Relaxed structures from a DFT study of As on O's site in ZnO (P63mc)

They can include metastable forms and reference structures, such as a clean host or a free molecule. Learned potentials proposed many of the starting structures, and made any amorphous part.

A periodic cell (AsO149Zn150, charge -1), relaxed in r2SCAN:
300
Lattice="16.1778 0 0 -8.0889 14.0103 0 0 0 15.6339" pbc="T T T"
Zn 6.563 1.891 0.012
Zn 9.706 1.876 0.007
Zn 12.849 1.891 0.012
Zn -1.684 4.739 0.012
Zn 4.919 4.739 0.012
Zn 8.106 4.68 0.007
Zn 11.306 4.68 0.007
Zn -3.243 7.468 0.007
Zn 6.477 7.468 0.007
Zn 9.706 7.452 0.007
Zn -4.828 10.183 0.012
Zn 8.062 10.183 0.012
Zn -0.245 2.009 0.099
Zn 3.479 2.009 0.099
Zn -6.472 12.795 0.099
O 6.504 1.876 1.991
O 9.706 1.876 1.985
O 12.908 1.876 1.99
O -1.642 4.696 1.991
O 1.617 4.681 1.971
O 4.877 4.696 1.991
O 8.096 4.675 1.985
O 11.316 4.675 1.985
O -3.243 7.469 1.985
O -0.004 7.479 1.972
O 3.238 7.479 1.972
O 6.477 7.469 1.985
O 9.706 7.463 1.985
O -4.844 10.241 1.991
O 8.078 10.241 1.99
O -1.615 10.268 1.972
O 1.617 10.274 1.979
O 4.849 10.268 1.972
O -3.227 13.071 1.971
O 0.006 13.076 1.972
O 3.228 13.076 1.972
O 6.461 13.071 1.971
O -0.087 1.918 2.091
O 3.321 1.918 2.091
O -6.472 12.977 2.091
Zn 1.617 0.934 2.434
Zn 4.9 0.915 2.628
Zn 8.104 0.924 2.615
Zn 11.308 0.924 2.615
Zn 14.512 0.915 2.627
Zn 6.478 3.74 2.611
Zn 9.706 3.737 2.617
Zn 12.935 3.74 2.611
Zn -0.007 3.786 2.627
Zn 3.242 3.786 2.628
Zn 1.617 6.548 2.586
Zn 8.089 6.538 2.617
Zn 11.323 6.538 2.617
Zn -1.618 6.557 2.615
Zn 4.852 6.557 2.615
Zn -3.22 9.331 2.615
Zn 0.002 9.342 2.603
Zn 3.233 9.342 2.603
Zn 6.454 9.331 2.615
Zn 9.706 9.332 2.611
Zn -4.814 12.111 2.627
Zn -1.61 12.137 2.586
Zn 1.617 12.14 2.603
Zn 4.844 12.138 2.586
Zn 8.048 12.111 2.627
O 1.617 0.934 4.492
O 4.879 0.925 4.604
O 8.098 0.929 4.59
O 11.314 0.929 4.59
O 14.533 0.925 4.604
O 6.48 3.742 4.587
O 9.706 3.736 4.594
O 12.932 3.742 4.587
O -0.006 3.764 4.604
O 3.24 3.764 4.604
O -1.619 6.55 4.59
O 4.853 6.55 4.59
O 8.088 6.539 4.594
O 11.324 6.539 4.594
O 1.617 6.557 4.568
O -3.226 9.334 4.59
O 0.002 9.342 4.582
O 3.232 9.342 4.582
O 6.461 9.334 4.59
O 9.706 9.329 4.587
O -4.833 12.124 4.604
O -1.602 12.133 4.568
O 1.617 12.14 4.582
O 4.836 12.133 4.568
O 8.067 12.124 4.604
Zn 0.01 1.862 5.133
Zn 3.224 1.862 5.133
Zn -6.472 13.089 5.133
Zn 6.486 1.875 5.21
Zn 9.706 1.869 5.224
Zn 12.926 1.875 5.21
Zn -1.632 4.68 5.21
Zn 1.617 4.693 5.199
Zn 4.866 4.68 5.21
Zn 8.092 4.672 5.223
Zn 11.32 4.672 5.223
Zn -3.237 7.472 5.224
Zn 0.002 7.477 5.214
Zn 3.232 7.477 5.214
Zn 6.471 7.472 5.224
Zn 9.706 7.468 5.223
Zn -4.853 10.258 5.21
Zn -1.613 10.275 5.214
Zn 1.617 10.274 5.212
Zn 4.847 10.275 5.214
Zn 8.087 10.258 5.21
Zn -3.217 13.065 5.199
Zn 0.002 13.072 5.214
Zn 3.233 13.072 5.214
Zn 6.451 13.065 5.199
O -0.007 1.872 7.132
O 3.241 1.872 7.132
O -6.472 13.07 7.132
O 6.488 1.878 7.183
O 9.706 1.869 7.198
O 12.924 1.878 7.183
O -1.635 4.681 7.183
O 1.617 4.691 7.169
O 4.87 4.681 7.183
O 8.093 4.673 7.197
O 11.319 4.673 7.197
O -3.237 7.472 7.198
O 0 7.475 7.191
O 3.234 7.475 7.191
O 6.471 7.472 7.198
O 9.706 7.467 7.197
O -4.853 10.254 7.183
O -1.615 10.274 7.191
O 1.617 10.274 7.191
O 4.85 10.274 7.191
O 8.087 10.254 7.183
O -3.218 13.066 7.169
O 0.001 13.074 7.191
O 3.233 13.074 7.191
O 6.452 13.066 7.169
Zn 1.617 0.934 7.734
Zn 4.859 0.932 7.755
Zn 8.089 0.931 7.824
Zn 11.323 0.931 7.824
Zn 14.553 0.932 7.755
Zn -0.002 3.743 7.755
Zn 3.236 3.743 7.755
Zn 6.473 3.738 7.823
Zn 9.706 3.735 7.827
Zn 12.939 3.738 7.823
Zn -1.616 6.541 7.824
Zn 1.617 6.542 7.828
Zn 4.85 6.541 7.824
Zn 8.087 6.539 7.827
Zn 11.325 6.539 7.827
Zn -3.233 9.342 7.824
Zn 0 9.341 7.823
Zn 3.234 9.341 7.823
Zn 6.467 9.342 7.824
Zn 9.706 9.337 7.823
Zn -4.849 12.138 7.755
Zn -1.615 12.14 7.828
Zn 1.617 12.141 7.823
Zn 4.849 12.14 7.828
Zn 8.083 12.138 7.755
O 1.617 0.934 9.717
O 4.881 0.917 9.727
O 14.531 0.917 9.727
O 0 3.77 9.727
O 3.234 3.77 9.727
O -4.825 12.126 9.727
O 8.059 12.126 9.727
O 8.091 0.931 9.797
O 11.321 0.931 9.797
O 6.469 3.735 9.796
O 9.706 3.738 9.801
O 12.943 3.735 9.796
O -1.617 6.542 9.797
O 1.617 6.54 9.801
O 4.852 6.542 9.797
O 8.09 6.537 9.801
O 11.322 6.537 9.801
O -3.233 9.339 9.797
O 0 9.341 9.798
O 3.234 9.341 9.798
O 6.467 9.339 9.797
O 9.706 9.342 9.796
O -1.617 12.141 9.801
O 1.617 12.142 9.798
O 4.851 12.141 9.801
Zn -0.03 1.885 10.278
Zn 3.264 1.885 10.278
Zn -6.472 13.042 10.278
Zn 6.463 1.862 10.42
Zn 9.706 1.868 10.424
Zn 12.949 1.862 10.42
Zn -1.609 4.667 10.42
Zn 1.617 4.659 10.417
Zn 4.843 4.667 10.42
Zn 8.084 4.668 10.429
Zn 11.328 4.668 10.429
Zn -3.236 7.473 10.424
Zn 0.001 7.471 10.43
Zn 3.233 7.471 10.43
Zn 6.47 7.473 10.424
Zn 9.706 7.477 10.429
Zn -4.852 10.284 10.42
Zn -1.619 10.276 10.43
Zn 1.617 10.274 10.428
Zn 4.853 10.276 10.43
Zn 8.086 10.284 10.42
Zn -3.246 13.082 10.417
Zn -0.002 13.076 10.43
Zn 3.236 13.076 10.43
Zn 6.48 13.082 10.417
O -0.068 1.907 12.223
O 3.302 1.907 12.223
O -6.472 12.999 12.223
O 6.472 1.868 12.391
O 9.706 1.868 12.397
O 12.94 1.868 12.391
O 1.617 4.649 12.394
O -1.619 4.672 12.391
O 4.853 4.672 12.391
O 8.088 4.67 12.404
O 11.324 4.67 12.404
O -3.236 7.472 12.397
O 0.006 7.471 12.404
O 3.229 7.471 12.404
O 6.47 7.472 12.397
O 9.706 7.472 12.404
O -4.853 10.273 12.391
O -1.616 10.281 12.404
O 1.617 10.274 12.402
O 4.85 10.281 12.404
O 8.087 10.273 12.391
O -3.255 13.087 12.393
O -0.005 13.072 12.404
O 3.239 13.071 12.404
O 6.489 13.087 12.393
Zn 1.617 0.934 12.683
Zn 8.082 0.934 13.02
Zn 11.329 0.934 13.02
Zn 4.817 0.956 13.033
Zn 14.595 0.956 13.033
Zn -0.001 3.694 13.033
Zn 3.236 3.694 13.033
Zn 6.463 3.732 13.023
Zn 9.706 3.733 13.025
Zn 12.949 3.732 13.023
Zn -1.616 6.533 13.02
Zn 1.617 6.512 13.032
Zn 4.85 6.533 13.02
Zn 8.086 6.54 13.025
Zn 11.326 6.54 13.025
Zn -3.239 9.345 13.02
Zn -0.001 9.34 13.03
Zn 3.236 9.34 13.03
Zn 6.473 9.345 13.02
Zn 9.706 9.349 13.023
Zn 1.617 12.143 13.03
Zn -4.891 12.163 13.033
Zn -1.641 12.156 13.032
Zn 4.875 12.156 13.032
Zn 8.125 12.163 13.033
As 1.617 0.934 14.975
O 4.999 0.948 15
O 8.131 0.922 14.994
O 11.281 0.922 14.994
O 14.413 0.948 15
O 9.706 3.738 15.005
O 6.5 3.753 15.006
O 12.912 3.753 15.006
O -0.086 3.856 15
O 3.32 3.856 15
O 1.617 6.531 15.008
O 8.09 6.538 15.005
O 11.322 6.537 15.005
O -1.629 6.581 14.994
O 4.864 6.581 14.994
O -3.205 9.31 14.994
O 0.004 9.343 15.006
O 3.23 9.343 15.006
O 6.439 9.31 14.994
O 9.706 9.306 15.006
O -4.793 12.009 15
O 8.027 12.009 15
O -1.624 12.146 15.008
O 1.617 12.137 15.006
O 4.859 12.146 15.008
Zn 1.617 4.627 15.611
Zn 0.006 7.47 15.622
Zn 3.228 7.47 15.622
Zn -1.617 10.281 15.622
Zn 1.617 10.274 15.632
Zn 4.851 10.281 15.622
Zn -3.274 13.098 15.611
Zn -0.006 13.072 15.622
Zn 3.24 13.071 15.622
Zn 6.508 13.098 15.611
